Relaxed point defects in KBeSiH5 (C2/m)

Each is one defect in a periodic cell, named by the atoms that it adds and removes. Nearby atoms may have rearranged, and its site needn't be the most stable one. Unless it was free, the lattice is the bulk crystal's, which may come from another functional.

One Si vacancy (Be12H60K12Si11), relaxed in r2SCAN:
95
Lattice="-1.7002 7.2373 -7.9098 1.7002 7.2373 7.9098 16.2996 0 16.9583" pbc="T T T"
H 0.486 6.242 -3.527
H -0.611 9.342 -3.373
Si 0.516 4.884 -2.867
Si 0.811 9.614 -2.924
Be 0.854 4.803 -0.656
Be 0.924 9.577 -0.693
H 0.015 8.515 -0.185
H -0.01 10.631 -0.203
H 0.014 13.335 -0.082
H 2.111 4.8 -0.015
H 2.134 9.61 0.033
H 4.189 7.221 0.561
Be 5.42 7.211 1.245
K 1.855 11.968 1.542
K 1.883 2.426 1.597
K 1.818 7.202 1.623
H 0.799 9.7 2.877
H 0.771 4.922 3.01
Si 5.735 7.198 3.443
H 7.217 7.397 3.705
H 2.95 11.302 4.021
H 3.251 1.432 4.081
H 3.029 6.482 4.115
H 5.542 5.905 4.186
H 5.711 10.901 4.173
H 2.733 3.692 4.286
H 4.9 13.079 4.258
H 5.435 3.112 4.366
H 5.168 8.195 4.415
H 2.49 8.715 4.544
Si 2.363 7.343 5.148
H 8.969 6.239 5.161
H 7.376 9.534 5.4
H 7.343 4.645 5.483
Si 8.847 9.746 5.689
Si 8.806 4.884 5.792
K 6.409 12.156 6.796
K 6.377 2.282 6.88
K 6.285 7.217 6.855
Be 2.605 7.187 7.36
Be 9.133 9.624 7.906
Be 9.096 4.78 8.003
H 3.824 7.196 8.071
H 6.074 4.818 8.417
H 8.242 8.556 8.425
H 6.101 9.614 8.446
H 8.219 5.868 8.503
H 8.245 10.67 8.473
H 8.034 0.983 8.584
H 8.195 3.754 8.583
H 12.492 7.133 8.647
H 10.372 9.606 8.575
H 10.344 4.776 8.659
H 7.971 13.347 8.681
Be 7.381 9.603 9.041
Be 7.315 4.846 9.092
Be 13.658 7.126 9.444
K 10.069 2.276 10.047
K 10.16 7.211 10.069
K 10.063 12.066 10.126
Si 7.764 9.457 11.246
Si 7.479 4.962 11.326
H 9.235 9.701 11.543
Si 13.393 7.021 11.66
H 8.841 5.441 11.796
H 7.64 8.103 11.893
H 12.016 7.228 12.232
H 13.791 5.738 12.338
H 13.711 10.612 12.391
H 14.186 8.017 12.463
H 11.152 1.558 12.605
H 13.3 3.159 12.597
H 11.141 11.225 12.677
H 13.269 12.883 12.677
H 10.743 3.838 12.92
H 15.391 4.474 13.779
H 12.362 9.48 14.338
H 11.944 8.87 14.439
H 10.232 7.046 14.462
K 14.242 7.143 15.127
K 14.382 2.326 15.156
K 14.402 11.989 15.159
Be 10.498 7.105 15.837
H 11.822 7.095 16.377
H 14.165 9.543 16.61
H 14.13 4.786 16.724
H 16.276 0.979 16.946
H 16.271 3.733 16.853
H 16.259 5.85 16.869
Be 15.401 9.566 17.285
Be 15.372 4.787 17.389
Si 15.635 9.479 19.505
Si 15.611 4.7 19.615
H 15.455 8.133 20.151
H 17.209 7.073 21.767
